Relaxed structures from a DFT study of Cl at the Σ3 (111)[1-10] symmetric tilt grain boundary in fcc Rh

They can include metastable forms and reference structures, such as a clean host or a free molecule. Learned potentials proposed many of the starting structures, and made any amorphous part.

A periodic cell (1 Cl and 143 Rh atoms), relaxed in r2SCAN with the first 12 atoms held:
144
Lattice="8.0623 4.6548 0 -8.0623 4.6548 0 0 0 26.3366" pbc="T T T"
Rh -0.672 1.163 0
Rh 2.016 1.164 0
Rh -4.703 3.491 0
Rh -2.016 3.491 0
Rh 0.672 3.491 0
Rh 3.359 3.491 0
Rh 6.047 3.491 0
Rh -3.359 5.818 0
Rh -0.672 5.818 0
Rh 2.016 5.818 0
Rh 4.703 5.818 0
Rh 0.672 8.146 0
Rh 0.671 0.387 2.198
Rh -3.36 2.714 2.198
Rh -0.673 2.714 2.198
Rh 2.014 2.715 2.198
Rh -4.705 5.042 2.197
Rh -2.017 5.043 2.196
Rh 0.67 5.042 2.198
Rh 3.358 5.042 2.199
Rh 6.045 5.041 2.198
Rh -3.36 7.368 2.196
Rh -0.672 7.37 2.198
Rh 2.014 7.369 2.198
Rh -2.018 1.937 4.383
Rh 0.669 1.939 4.383
Rh 3.358 1.939 4.383
Rh -6.048 4.266 4.383
Rh -3.36 4.266 4.383
Rh -0.674 4.265 4.385
Rh 2.012 4.266 4.383
Rh 4.7 4.266 4.385
Rh 7.389 4.266 4.384
Rh -2.018 6.593 4.382
Rh 0.67 6.593 4.384
Rh 3.358 6.592 4.383
Rh -0.674 1.162 6.577
Rh -4.707 3.491 6.575
Rh -2.017 3.491 6.576
Rh 0.673 3.487 6.585
Rh 3.358 3.49 6.576
Rh 6.044 3.49 6.575
Rh -6.049 5.816 6.575
Rh -3.362 5.817 6.577
Rh -0.674 5.817 6.575
Rh 2.013 5.817 6.577
Rh 4.7 5.822 6.585
Rh 0.67 8.145 6.58
Rh 0.671 0.388 8.773
Rh -3.365 2.706 8.765
Rh -0.679 2.711 8.773
Rh 2.004 2.716 8.765
Rh 4.696 2.715 8.765
Rh -4.705 5.042 8.773
Rh -2.02 5.037 8.766
Rh 0.664 5.043 8.774
Rh 3.352 5.039 8.773
Rh 6.043 5.036 8.774
Rh -0.672 7.37 8.771
Rh 2.014 7.37 8.773
Rh 3.324 1.943 10.947
Rh -3.374 4.236 10.947
Rh -2.017 6.594 10.906
Rh -2.023 1.931 10.955
Rh 0.666 1.94 10.965
Rh -6.034 4.275 10.972
Rh -0.688 4.257 10.963
Rh 2.004 4.266 10.955
Rh 4.686 4.259 10.963
Rh 7.399 4.273 10.954
Rh 0.681 6.599 10.954
Rh 3.356 6.59 10.965
Rh 1.99 1.149 13.169
Rh -0.677 1.165 13.169
Rh -4.729 3.477 13.169
Rh -2.014 3.455 13.17
Rh 0.693 3.495 13.169
Rh 3.328 3.51 13.17
Rh 6.067 3.57 13.169
Rh -0.595 5.798 13.169
Rh 2.014 5.814 13.169
Rh 4.716 5.836 13.169
Cl -2.934 6.067 13.157
Rh 0.684 8.154 13.169
Rh -2.023 1.931 15.382
Rh 0.667 1.94 15.373
Rh 3.324 1.942 15.392
Rh -3.375 4.236 15.392
Rh -6.034 4.275 15.365
Rh -0.688 4.257 15.375
Rh 2.004 4.266 15.382
Rh 4.686 4.259 15.375
Rh 7.398 4.273 15.384
Rh -2.02 6.592 15.427
Rh 0.68 6.599 15.383
Rh 3.357 6.59 15.373
Rh 0.669 0.387 17.564
Rh -3.365 2.705 17.574
Rh -0.68 2.71 17.564
Rh 2.003 2.716 17.574
Rh 4.695 2.713 17.571
Rh -4.707 5.041 17.564
Rh -2.022 5.037 17.571
Rh 0.663 5.043 17.563
Rh 3.35 5.038 17.564
Rh 6.042 5.036 17.563
Rh -0.674 7.369 17.565
Rh 2.013 7.369 17.564
Rh -0.674 1.162 19.76
Rh -4.707 3.491 19.762
Rh -2.018 3.491 19.761
Rh 0.673 3.487 19.752
Rh 3.358 3.49 19.761
Rh 6.044 3.49 19.762
Rh -6.05 5.816 19.762
Rh -3.363 5.817 19.76
Rh -0.675 5.817 19.762
Rh 2.012 5.818 19.76
Rh 4.7 5.822 19.752
Rh 0.669 8.145 19.758
Rh -2.017 1.937 21.953
Rh 0.67 1.94 21.953
Rh 3.358 1.939 21.955
Rh -6.048 4.266 21.953
Rh -3.36 4.266 21.955
Rh -0.674 4.266 21.952
Rh 2.013 4.267 21.953
Rh 4.701 4.267 21.952
Rh 7.389 4.266 21.954
Rh -2.017 6.594 21.954
Rh 0.67 6.594 21.954
Rh 3.358 6.593 21.953
Rh 0.67 0.387 24.139
Rh -3.361 2.714 24.138
Rh -0.674 2.714 24.138
Rh 2.013 2.715 24.138
Rh 4.701 2.713 24.14
Rh -4.705 5.041 24.139
Rh -2.018 5.042 24.14
Rh 0.669 5.042 24.139
Rh 3.358 5.042 24.138
Rh 6.045 5.041 24.139
Rh -0.673 7.369 24.139
Rh 2.014 7.369 24.139

A periodic cell (1 Cl and 143 Rh atoms), relaxed in r2SCAN with the first 12 atoms held:
144
Lattice="8.0623 4.6548 0 -8.0623 4.6548 0 0 0 26.3366" pbc="T T T"
Rh -0.672 1.163 0
Rh 2.016 1.164 0
Rh -4.703 3.491 0
Rh -2.016 3.491 0
Rh 0.672 3.491 0
Rh 3.359 3.491 0
Rh 6.047 3.491 0
Rh -3.359 5.818 0
Rh -0.672 5.818 0
Rh 2.016 5.818 0
Rh 4.703 5.818 0
Rh 0.672 8.146 0
Rh 0.671 0.387 2.199
Rh -3.361 2.715 2.199
Rh -0.673 2.715 2.199
Rh 2.015 2.714 2.199
Rh 4.702 2.715 2.197
Rh -4.703 5.042 2.199
Rh -2.017 5.041 2.197
Rh 0.67 5.043 2.198
Rh 3.359 5.042 2.199
Rh 6.046 5.041 2.197
Rh -0.672 7.37 2.197
Rh 2.015 7.37 2.199
Rh -2.019 1.935 4.382
Rh 0.669 1.938 4.384
Rh 3.356 1.939 4.385
Rh -6.046 4.267 4.383
Rh -3.361 4.263 4.385
Rh -0.674 4.263 4.385
Rh 2.01 4.266 4.383
Rh 4.699 4.267 4.384
Rh 7.39 4.266 4.384
Rh -2.018 6.593 4.376
Rh 0.671 6.594 4.385
Rh 3.357 6.592 4.384
Rh -0.675 1.161 6.582
Rh 2.014 1.163 6.581
Rh -4.704 3.49 6.581
Rh -2.019 3.487 6.582
Rh 0.668 3.49 6.581
Rh 3.354 3.491 6.581
Rh 6.044 3.492 6.563
Rh -3.364 5.815 6.563
Rh -0.673 5.816 6.563
Rh 2.011 5.818 6.582
Rh 4.7 5.816 6.581
Rh 0.673 8.146 6.58
Rh 4.646 2.746 8.741
Rh -2.017 4.979 8.742
Rh -0.618 7.401 8.74
Rh 0.678 0.396 8.779
Rh -3.365 2.703 8.78
Rh -0.67 2.703 8.779
Rh 2.002 2.717 8.78
Rh -4.708 5.04 8.793
Rh 0.674 5.04 8.793
Rh 6.045 5.046 8.793
Rh 3.349 5.051 8.779
Rh 2.026 7.372 8.779
Cl -2.016 6.598 10.491
Rh -2.019 1.947 10.979
Rh 0.669 1.938 10.971
Rh 3.32 1.927 10.998
Rh -3.389 4.239 10.998
Rh -0.65 4.24 10.996
Rh -6.058 4.26 10.979
Rh 2.02 4.26 10.979
Rh 4.691 4.3 10.997
Rh 7.395 4.301 10.998
Rh 0.705 6.581 10.998
Rh 3.356 6.592 10.972
Rh -0.68 1.163 13.184
Rh -4.712 3.488 13.183
Rh -2.022 3.507 13.177
Rh 0.67 3.489 13.183
Rh 3.37 3.478 13.177
Rh 6.042 3.488 13.199
Rh -6.054 5.812 13.183
Rh -3.367 5.814 13.199
Rh -0.676 5.815 13.199
Rh 2.011 5.812 13.184
Rh 4.7 5.818 13.183
Rh 0.651 8.133 13.177
Rh -2.018 1.938 15.378
Rh 0.67 1.938 15.378
Rh 3.355 1.938 15.385
Rh -6.05 4.265 15.379
Rh -3.362 4.264 15.385
Rh -0.675 4.263 15.384
Rh 2.013 4.265 15.378
Rh 4.699 4.266 15.384
Rh 7.389 4.266 15.384
Rh -2.018 6.593 15.364
Rh 0.671 6.593 15.384
Rh 3.357 6.593 15.378
Rh 0.666 0.385 17.563
Rh -3.363 2.715 17.562
Rh -0.675 2.715 17.562
Rh 2.014 2.712 17.562
Rh -4.708 5.04 17.569
Rh -2.019 5.042 17.566
Rh 0.67 5.04 17.569
Rh 3.358 5.04 17.562
Rh 6.043 5.042 17.569
Rh -3.362 7.367 17.566
Rh -0.677 7.367 17.566
Rh 2.01 7.367 17.562
Rh -0.674 1.163 19.759
Rh 2.012 1.162 19.76
Rh -4.706 3.489 19.76
Rh -2.018 3.489 19.759
Rh 0.669 3.489 19.759
Rh 3.356 3.49 19.759
Rh 6.044 3.49 19.759
Rh -3.362 5.817 19.759
Rh -0.674 5.817 19.759
Rh 2.014 5.817 19.759
Rh 4.7 5.817 19.759
Rh 0.67 8.145 19.758
Rh -2.017 1.939 21.952
Rh 0.67 1.939 21.952
Rh 3.358 1.939 21.954
Rh -6.049 4.266 21.952
Rh -3.36 4.266 21.954
Rh -0.673 4.266 21.955
Rh 2.015 4.266 21.952
Rh 4.702 4.266 21.955
Rh 7.389 4.266 21.954
Rh -2.017 6.593 21.953
Rh 0.67 6.593 21.954
Rh 3.358 6.593 21.952
Rh 0.671 0.387 24.138
Rh -3.361 2.714 24.138
Rh -0.673 2.714 24.138
Rh 2.014 2.715 24.138
Rh 4.702 2.715 24.139
Rh -4.704 5.042 24.139
Rh -2.017 5.042 24.139
Rh 0.671 5.042 24.14
Rh 3.358 5.042 24.138
Rh 6.046 5.042 24.139
Rh -0.673 7.369 24.138
Rh 2.015 7.37 24.138

A periodic cell (1 Cl and 144 Rh atoms), relaxed in r2SCAN with the first 12 atoms held:
145
Lattice="8.0623 4.6548 0 -8.0623 4.6548 0 0 0 26.3366" pbc="T T T"
Rh -0.672 1.163 0
Rh 2.016 1.164 0
Rh -4.703 3.491 0
Rh -2.016 3.491 0
Rh 0.672 3.491 0
Rh 3.359 3.491 0
Rh 6.047 3.491 0
Rh -3.359 5.818 0
Rh -0.672 5.818 0
Rh 2.016 5.818 0
Rh 4.703 5.818 0
Rh 0.672 8.146 0
Rh 0.671 0.387 2.187
Rh -3.361 2.715 2.188
Rh -0.673 2.714 2.186
Rh 2.016 2.714 2.186
Rh 4.703 2.715 2.188
Rh -4.704 5.043 2.186
Rh -2.017 5.042 2.187
Rh 0.671 5.041 2.188
Rh 3.359 5.042 2.187
Rh 6.047 5.043 2.186
Rh -0.672 7.37 2.186
Rh 2.014 7.37 2.186
Rh -2.02 1.94 4.363
Rh 0.67 1.938 4.364
Rh 3.359 1.94 4.363
Rh -6.049 4.266 4.364
Rh -3.363 4.267 4.361
Rh -0.675 4.263 4.361
Rh 2.014 4.264 4.361
Rh 4.702 4.268 4.362
Rh 7.389 4.266 4.364
Rh -2.015 6.593 4.362
Rh 0.67 6.59 4.363
Rh 3.354 6.593 4.361
Rh -0.679 1.164 6.542
Rh 2.018 1.165 6.541
Rh -4.704 3.488 6.544
Rh -2.022 3.493 6.55
Rh 0.668 3.492 6.544
Rh 3.36 3.492 6.549
Rh 6.042 3.489 6.544
Rh -3.358 5.818 6.549
Rh -0.676 5.813 6.55
Rh 2.014 5.812 6.55
Rh 4.696 5.818 6.55
Rh 0.669 8.14 6.542
Rh 0.669 0.387 8.695
Rh -3.372 2.719 8.748
Rh -0.702 2.723 8.714
Rh 2.039 2.722 8.714
Rh 4.71 2.719 8.747
Rh -2.019 5.042 8.741
Rh 0.669 5.03 8.748
Rh 3.357 5.041 8.741
Rh -4.685 5.06 8.714
Rh 6.023 5.059 8.715
Rh -0.669 7.341 8.715
Rh 2.007 7.341 8.714
Rh 0.666 2.111 10.807
Rh -5.901 4.176 10.807
Rh 7.237 4.179 10.81
Rh -2.048 1.954 10.947
Rh 3.382 1.953 10.947
Rh 0.668 6.56 10.947
Rh -3.333 4.274 10.952
Rh -0.7 4.287 10.951
Rh 2.034 4.287 10.952
Rh 4.668 4.274 10.952
Rh -2.027 6.561 10.952
Rh 3.362 6.56 10.951
Cl 0.671 0.387 12.138
Rh -4.691 3.478 13.189
Rh -2.045 3.521 13.191
Rh 0.666 3.509 13.189
Rh 3.378 3.523 13.19
Rh 6.022 3.477 13.189
Rh -3.323 5.819 13.19
Rh -0.695 5.779 13.189
Rh 2.026 5.779 13.191
Rh 4.657 5.818 13.189
Rh -0.874 1.273 13.334
Rh 2.208 1.275 13.335
Rh 0.665 7.916 13.334
Rh 0.669 1.94 15.44
Rh -6.048 4.265 15.44
Rh -3.37 4.275 15.411
Rh -0.678 4.254 15.409
Rh 2.017 4.254 15.411
Rh 4.708 4.274 15.41
Rh 7.385 4.264 15.442
Rh -2.007 6.596 15.41
Rh 3.345 6.596 15.409
Rh -2.057 1.959 15.476
Rh 3.393 1.959 15.477
Rh 0.668 6.549 15.476
Rh 0.669 0.386 17.604
Rh -3.381 2.724 17.62
Rh -0.681 2.716 17.606
Rh 2.018 2.715 17.608
Rh 4.719 2.725 17.619
Rh -4.702 5.045 17.608
Rh -2.019 5.041 17.594
Rh 0.668 5.02 17.62
Rh 3.356 5.041 17.594
Rh 6.039 5.045 17.608
Rh -0.674 7.362 17.608
Rh 2.011 7.362 17.606
Rh -0.674 1.162 19.79
Rh 2.013 1.162 19.79
Rh -4.71 3.492 19.793
Rh -2.019 3.491 19.79
Rh 0.669 3.485 19.793
Rh 3.358 3.491 19.79
Rh 6.048 3.492 19.793
Rh -3.36 5.818 19.79
Rh -0.675 5.815 19.79
Rh 2.014 5.815 19.79
Rh 4.698 5.818 19.79
Rh 0.669 8.145 19.79
Rh -2.018 1.94 21.974
Rh 0.67 1.938 21.973
Rh 3.359 1.94 21.974
Rh -6.049 4.266 21.973
Rh -3.361 4.267 21.975
Rh -0.674 4.265 21.975
Rh 2.015 4.266 21.975
Rh 4.702 4.267 21.975
Rh 7.39 4.266 21.973
Rh -2.016 6.593 21.975
Rh 0.671 6.592 21.974
Rh 3.357 6.593 21.975
Rh -0.673 2.714 24.149
Rh 2.014 2.714 24.149
Rh -4.705 5.042 24.149
Rh 6.046 5.042 24.149
Rh -0.673 7.369 24.149
Rh 2.014 7.369 24.149
Rh 0.671 0.387 24.152
Rh -3.361 2.715 24.151
Rh 4.702 2.715 24.151
Rh -2.017 5.042 24.151
Rh 0.671 5.042 24.151
Rh 3.358 5.042 24.151

A periodic cell (1 Cl and 143 Rh atoms), relaxed in r2SCAN with the first 12 atoms held:
144
Lattice="8.0623 4.6548 0 -8.0623 4.6548 0 0 0 26.3366" pbc="T T T"
Rh -0.672 1.163 0
Rh 2.016 1.164 0
Rh -4.703 3.491 0
Rh -2.016 3.491 0
Rh 0.672 3.491 0
Rh 3.359 3.491 0
Rh 6.047 3.491 0
Rh -3.359 5.818 0
Rh -0.672 5.818 0
Rh 2.016 5.818 0
Rh 4.703 5.818 0
Rh 0.672 8.146 0
Rh 0.671 0.387 2.198
Rh -3.36 2.714 2.198
Rh -0.673 2.714 2.198
Rh 2.015 2.715 2.198
Rh -4.704 5.042 2.196
Rh -2.017 5.042 2.196
Rh 0.67 5.042 2.199
Rh 3.358 5.042 2.199
Rh 6.046 5.041 2.199
Rh -3.36 7.368 2.196
Rh -0.673 7.369 2.198
Rh 2.014 7.369 2.199
Rh -2.018 1.937 4.382
Rh 0.669 1.938 4.383
Rh 3.357 1.938 4.382
Rh -6.049 4.265 4.384
Rh -3.362 4.265 4.383
Rh -0.674 4.264 4.384
Rh 2.012 4.265 4.383
Rh 4.7 4.266 4.385
Rh 7.389 4.265 4.383
Rh -2.019 6.592 4.382
Rh 0.669 6.593 4.383
Rh 3.357 6.591 4.382
Rh -0.675 1.162 6.576
Rh -4.707 3.491 6.575
Rh -2.018 3.491 6.575
Rh 0.672 3.487 6.584
Rh 3.357 3.488 6.574
Rh 6.043 3.488 6.574
Rh -6.049 5.815 6.574
Rh -3.362 5.816 6.58
Rh -0.676 5.815 6.574
Rh 2.013 5.816 6.576
Rh 4.7 5.822 6.585
Rh 0.666 8.142 6.585
Rh 0.673 0.389 8.772
Rh -3.363 2.707 8.764
Rh -0.679 2.712 8.772
Rh 2.004 2.716 8.763
Rh -4.704 5.04 8.774
Rh -2.02 5.04 8.774
Rh 0.666 5.044 8.772
Rh 3.355 5.037 8.773
Rh 6.046 5.038 8.772
Rh -3.362 7.367 8.767
Rh -0.667 7.372 8.761
Rh 2.018 7.367 8.772
Rh 3.344 1.933 10.93
Rh 2.003 4.267 10.949
Rh -2.007 6.588 10.928
Rh -0.667 8.922 10.949
Rh -2.024 1.936 10.958
Rh 0.664 1.941 10.96
Rh -6.032 4.267 10.964
Rh -3.364 4.257 10.969
Rh -0.695 4.268 10.965
Rh 4.699 4.254 10.954
Rh 0.671 6.596 10.96
Rh 3.36 6.59 10.958
Rh 6.084 3.522 13.149
Rh -0.629 5.791 13.15
Rh 1.961 1.135 13.151
Rh -0.689 1.151 13.168
Rh -4.726 3.469 13.159
Rh -2.004 3.468 13.159
Rh 0.669 3.496 13.163
Rh 3.312 3.521 13.15
Rh 2.021 5.806 13.169
Rh 4.697 5.84 13.164
Rh 0.665 8.151 13.164
Cl -3.363 6.24 13.471
Rh -2.02 1.932 15.375
Rh 0.658 1.938 15.371
Rh 3.318 1.942 15.422
Rh -3.364 4.214 15.385
Rh -6.038 4.259 15.36
Rh -0.689 4.259 15.36
Rh 1.996 4.273 15.384
Rh 4.698 4.278 15.38
Rh 7.401 4.273 15.383
Rh -1.985 6.597 15.418
Rh 0.676 6.593 15.372
Rh 3.355 6.587 15.374
Rh -3.363 2.705 17.573
Rh -0.677 2.71 17.564
Rh 2.008 2.714 17.565
Rh 4.699 2.714 17.585
Rh -7.39 5.039 17.564
Rh -4.708 5.036 17.57
Rh -2.02 5.037 17.57
Rh 0.664 5.04 17.564
Rh 3.353 5.036 17.563
Rh 6.045 5.036 17.563
Rh -0.673 7.368 17.564
Rh 2.013 7.365 17.564
Rh -0.675 1.162 19.76
Rh 2.011 1.161 19.76
Rh -4.707 3.49 19.759
Rh -2.018 3.489 19.76
Rh 0.665 3.489 19.761
Rh 3.354 3.489 19.761
Rh 6.045 3.489 19.761
Rh -3.363 5.814 19.764
Rh -0.675 5.816 19.76
Rh 2.011 5.816 19.76
Rh 4.699 5.821 19.753
Rh 0.67 8.144 19.76
Rh -2.018 1.937 21.953
Rh 0.67 1.939 21.954
Rh 3.357 1.939 21.955
Rh -6.048 4.266 21.953
Rh -3.362 4.266 21.955
Rh -0.675 4.266 21.954
Rh 2.013 4.266 21.953
Rh 4.701 4.266 21.951
Rh 7.389 4.266 21.953
Rh -2.018 6.595 21.955
Rh 0.669 6.593 21.954
Rh 3.357 6.592 21.953
Rh 0.67 0.387 24.14
Rh -3.361 2.713 24.138
Rh -0.674 2.714 24.139
Rh 2.013 2.715 24.138
Rh -4.705 5.041 24.139
Rh -2.017 5.041 24.139
Rh 0.67 5.042 24.14
Rh 3.358 5.041 24.138
Rh 6.045 5.041 24.139
Rh -3.361 7.368 24.141
Rh -0.673 7.369 24.138
Rh 2.014 7.369 24.139

A slab (1 Cl and 144 Rh atoms, net moment 2.8 μB), relaxed in r2SCAN with the first 12 atoms held:
145
Lattice="8.0623 4.6548 0 -8.0623 4.6548 0 0 0 37.06" pbc="T T F"
Rh -0.671 1.163 19.633
Rh -4.702 3.491 19.633
Rh -2.015 3.491 19.633
Rh 0.672 3.491 19.633
Rh 3.36 3.491 19.633
Rh 6.047 3.491 19.633
Rh -6.046 5.818 19.633
Rh -3.359 5.818 19.633
Rh -0.671 5.818 19.633
Rh 2.016 5.818 19.633
Rh 4.704 5.818 19.633
Rh 0.672 8.146 19.633
Cl 3.353 5.038 4.646
Rh -0.667 1.153 6.512
Rh 1.998 1.153 6.512
Rh 3.353 3.437 6.476
Rh -4.71 3.521 6.521
Rh -2.022 3.5 6.512
Rh 0.634 3.469 6.521
Rh -3.355 5.807 6.513
Rh -0.689 5.808 6.512
Rh 1.966 5.839 6.476
Rh 4.738 5.838 6.476
Rh -1.992 8.124 6.521
Rh 0.665 8.155 6.513
Rh -2.036 1.927 8.632
Rh 3.356 1.955 8.633
Rh 0.684 6.582 8.633
Rh 0.663 1.938 8.671
Rh -6.047 4.269 8.671
Rh -3.367 4.268 8.671
Rh -0.677 4.259 8.671
Rh 2.013 4.265 8.667
Rh 4.697 4.265 8.668
Rh -2.014 6.592 8.671
Rh 3.356 6.589 8.668
Rh -0.674 8.914 8.671
Rh 0.668 0.385 10.842
Rh -3.358 2.713 10.836
Rh 2.013 2.708 10.836
Rh -2.02 5.04 10.842
Rh 0.665 5.043 10.836
Rh 3.356 5.04 10.842
Rh 6.046 5.044 10.836
Rh -3.364 7.363 10.835
Rh 2.007 7.368 10.835
Rh -0.67 2.716 10.853
Rh -4.707 5.033 10.853
Rh -0.681 7.371 10.853
Rh -0.678 1.159 13.045
Rh 2.012 1.164 13.045
Rh -4.706 3.486 13.048
Rh -2.022 3.487 13.045
Rh 0.671 3.49 13.048
Rh 3.356 3.49 13.045
Rh 6.041 3.49 13.048
Rh -3.362 5.819 13.045
Rh -0.673 5.814 13.045
Rh 2.013 5.815 13.045
Rh 4.699 5.816 13.045
Rh 0.671 8.143 13.045
Rh -2.017 1.938 15.242
Rh 0.67 1.938 15.245
Rh -6.049 4.265 15.244
Rh -3.361 4.265 15.245
Rh -0.674 4.265 15.245
Rh 2.012 4.264 15.24
Rh 4.703 4.264 15.24
Rh 7.389 4.265 15.245
Rh -4.705 6.592 15.242
Rh -2.017 6.592 15.244
Rh 0.669 6.593 15.242
Rh 3.357 6.594 15.24
Rh 0.671 0.387 17.431
Rh -3.361 2.713 17.431
Rh -0.673 2.714 17.433
Rh 2.015 2.715 17.431
Rh 4.702 2.715 17.431
Rh -4.704 5.042 17.433
Rh -2.016 5.042 17.431
Rh 0.672 5.042 17.431
Rh 3.358 5.042 17.433
Rh 6.045 5.042 17.431
Rh -0.673 7.369 17.433
Rh 2.015 7.368 17.431
Rh 0.672 0.387 21.835
Rh -3.359 2.715 21.835
Rh -0.671 2.715 21.835
Rh 2.016 2.714 21.835
Rh 4.703 2.715 21.835
Rh -4.703 5.042 21.835
Rh -2.015 5.042 21.835
Rh 0.672 5.042 21.835
Rh 3.359 5.042 21.835
Rh 6.047 5.042 21.835
Rh -0.672 7.37 21.835
Rh 2.015 7.37 21.835
Rh -2.016 1.939 24.023
Rh 0.671 1.939 24.023
Rh 3.359 1.939 24.023
Rh -6.047 4.266 24.023
Rh -3.36 4.266 24.023
Rh -0.672 4.266 24.023
Rh 2.015 4.266 24.023
Rh 4.702 4.266 24.023
Rh 7.39 4.266 24.023
Rh -2.016 6.593 24.023
Rh 0.672 6.593 24.023
Rh 3.359 6.593 24.023
Rh -0.674 1.162 26.23
Rh 2.014 1.162 26.23
Rh -4.705 3.49 26.229
Rh -2.018 3.49 26.23
Rh 0.67 3.489 26.23
Rh 3.357 3.489 26.23
Rh 6.045 3.489 26.23
Rh -3.361 5.817 26.23
Rh -0.674 5.817 26.23
Rh 2.014 5.817 26.23
Rh 4.701 5.817 26.23
Rh 0.67 8.144 26.23
Rh 0.671 0.387 28.408
Rh -3.36 2.714 28.408
Rh -0.673 2.714 28.408
Rh 2.014 2.714 28.408
Rh 4.702 2.714 28.408
Rh -4.704 5.042 28.408
Rh -2.017 5.042 28.408
Rh 0.671 5.042 28.408
Rh 3.358 5.042 28.408
Rh 6.046 5.042 28.408
Rh -0.673 7.369 28.408
Rh 2.014 7.369 28.408
Rh -2.019 1.937 30.561
Rh 0.668 1.937 30.561
Rh 3.356 1.937 30.561
Rh -6.05 4.264 30.561
Rh -3.363 4.264 30.561
Rh -0.675 4.264 30.561
Rh 2.012 4.264 30.561
Rh 4.699 4.264 30.561
Rh 7.387 4.264 30.561
Rh -2.019 6.592 30.561
Rh 0.668 6.592 30.561
Rh 3.356 6.592 30.561

A slab (1 Cl and 144 Rh atoms, net moment 2.9 μB), relaxed in r2SCAN with the first 12 atoms held:
145
Lattice="8.0623 4.6548 0 -8.0623 4.6548 0 0 0 37.06" pbc="T T F"
Rh -0.671 1.163 19.633
Rh -4.702 3.491 19.633
Rh -2.015 3.491 19.633
Rh 0.672 3.491 19.633
Rh 3.36 3.491 19.633
Rh 6.047 3.491 19.633
Rh -6.046 5.818 19.633
Rh -3.359 5.818 19.633
Rh -0.671 5.818 19.633
Rh 2.016 5.818 19.633
Rh 4.704 5.818 19.633
Rh 0.672 8.146 19.633
Cl 0.666 6.594 4.595
Rh -0.69 1.168 6.513
Rh 2.01 1.168 6.513
Rh -4.687 3.504 6.521
Rh -2.03 3.478 6.513
Rh 0.661 3.456 6.521
Rh 3.351 3.478 6.513
Rh 6.008 3.504 6.521
Rh -3.38 5.817 6.513
Rh -0.703 5.804 6.465
Rh 2.024 5.803 6.463
Rh 4.701 5.817 6.513
Rh 0.659 8.166 6.463
Rh -6.064 4.261 8.649
Rh -0.681 4.275 8.649
Rh 2.008 4.275 8.65
Rh -2.016 6.587 8.649
Rh 3.343 6.587 8.649
Rh -0.671 8.916 8.65
Rh -2.024 1.938 8.665
Rh 0.664 1.943 8.669
Rh 3.351 1.938 8.665
Rh -3.371 4.263 8.669
Rh 4.699 4.263 8.669
Rh 0.663 6.592 8.681
Rh 0.664 0.387 10.831
Rh -3.365 2.714 10.844
Rh -0.681 2.71 10.844
Rh 2.009 2.711 10.844
Rh 4.692 2.714 10.844
Rh -4.709 5.043 10.844
Rh -2.024 5.04 10.832
Rh 0.664 5.035 10.836
Rh 3.352 5.04 10.831
Rh 6.037 5.043 10.844
Rh -0.684 7.371 10.836
Rh 2.012 7.371 10.836
Rh -0.677 1.162 13.044
Rh 2.007 1.161 13.044
Rh -4.713 3.488 13.045
Rh -2.023 3.491 13.044
Rh 0.665 3.492 13.045
Rh 3.353 3.49 13.044
Rh -3.365 5.816 13.044
Rh -0.677 5.817 13.043
Rh 2.007 5.817 13.043
Rh 4.695 5.816 13.044
Rh -2.02 8.142 13.045
Rh 0.665 8.142 13.043
Rh -2.02 1.938 15.243
Rh 0.667 1.938 15.243
Rh 3.355 1.938 15.243
Rh -6.051 4.267 15.24
Rh -3.363 4.266 15.243
Rh -0.677 4.265 15.24
Rh 2.012 4.265 15.24
Rh 4.698 4.266 15.243
Rh 7.386 4.266 15.24
Rh -2.021 6.593 15.24
Rh 0.667 6.593 15.242
Rh 3.356 6.593 15.24
Rh 0.67 0.387 17.43
Rh -3.362 2.714 17.431
Rh -0.674 2.715 17.431
Rh 2.013 2.715 17.431
Rh 4.701 2.714 17.431
Rh -4.706 5.042 17.431
Rh -2.018 5.042 17.43
Rh 0.67 5.042 17.431
Rh 3.357 5.042 17.43
Rh 6.045 5.042 17.431
Rh -0.674 7.369 17.431
Rh 2.013 7.369 17.431
Rh 0.672 0.387 21.835
Rh -3.359 2.715 21.835
Rh -0.672 2.714 21.835
Rh 2.016 2.714 21.835
Rh 4.703 2.715 21.835
Rh -4.703 5.042 21.835
Rh -2.015 5.042 21.835
Rh 0.672 5.042 21.835
Rh 3.359 5.042 21.835
Rh 6.047 5.042 21.835
Rh -0.672 7.37 21.835
Rh 2.016 7.37 21.835
Rh -2.016 1.938 24.023
Rh 0.671 1.938 24.023
Rh 3.359 1.938 24.023
Rh -6.047 4.266 24.023
Rh -3.36 4.266 24.023
Rh -0.673 4.266 24.023
Rh 2.015 4.266 24.023
Rh 4.702 4.266 24.023
Rh 7.39 4.266 24.023
Rh -2.016 6.593 24.023
Rh 0.671 6.593 24.023
Rh 3.359 6.593 24.023
Rh -0.674 1.162 26.229
Rh 2.013 1.162 26.229
Rh -4.705 3.489 26.23
Rh -2.018 3.489 26.23
Rh 0.67 3.489 26.23
Rh 3.357 3.489 26.229
Rh 6.045 3.489 26.23
Rh -3.361 5.817 26.23
Rh -0.674 5.816 26.23
Rh 2.013 5.816 26.23
Rh 4.701 5.816 26.229
Rh 0.67 8.144 26.23
Rh 0.671 0.386 28.408
Rh -3.361 2.714 28.408
Rh -0.673 2.714 28.408
Rh 2.014 2.714 28.408
Rh 4.702 2.714 28.408
Rh -4.704 5.041 28.408
Rh -2.017 5.041 28.408
Rh 0.67 5.041 28.408
Rh 3.358 5.041 28.408
Rh 6.045 5.041 28.408
Rh -0.673 7.369 28.408
Rh 2.014 7.369 28.408
Rh -2.019 1.937 30.56
Rh 0.668 1.937 30.56
Rh 3.356 1.937 30.56
Rh -6.05 4.264 30.56
Rh -3.363 4.264 30.56
Rh -0.676 4.264 30.56
Rh 2.012 4.264 30.56
Rh 4.699 4.264 30.56
Rh -2.019 6.591 30.56
Rh 0.668 6.591 30.56
Rh 3.356 6.591 30.56
Rh -0.675 8.919 30.56
